Relaxed crystal structures

CaPaF6 (P321), relaxed in r2SCAN:
{"group": "P321", "cell": {"a": 7.046, "c": 7.124}, "sites": [["Pa", "3e", 0.6562, 0, 0], ["Ca", "3f", 0.3351, 0, 0.5], ["F", "6g", 0.3887, 0.0732, 0.8403], ["F", "6g", 0.6503, 0.9428, 0.6977], ["F", "2d", "1/3", "2/3", 0.9216], ["F", "2d", "1/3", "2/3", 0.4605], ["F", "1a", 0, 0, 0], ["F", "1b", 0, 0, 0.5]]}

Ca2BiF (P4/nmm), relaxed in r2SCAN:
{"group": "P4/nmm", "origin": 2, "cell": {"a": 4.719, "c": 9.345}, "sites": [["F", "2a", 0.75, 0.25, 0], ["Ca", "2c", 0.25, 0.25, 0.0872], ["Ca", "2b", 0.75, 0.25, 0.5], ["Bi", "2c", 0.25, 0.25, 0.7203]]}

Ca2BiF (P4/nmm), relaxed in r2SCAN:
{"group": "P4/nmm", "origin": 2, "cell": {"a": 4.473, "c": 11.518}, "sites": [["F", "2a", 0.75, 0.25, 0], ["Ca", "2c", 0.25, 0.25, 0.0813], ["Bi", "2c", 0.25, 0.25, 0.3355], ["Ca", "2c", 0.25, 0.25, 0.6179]]}
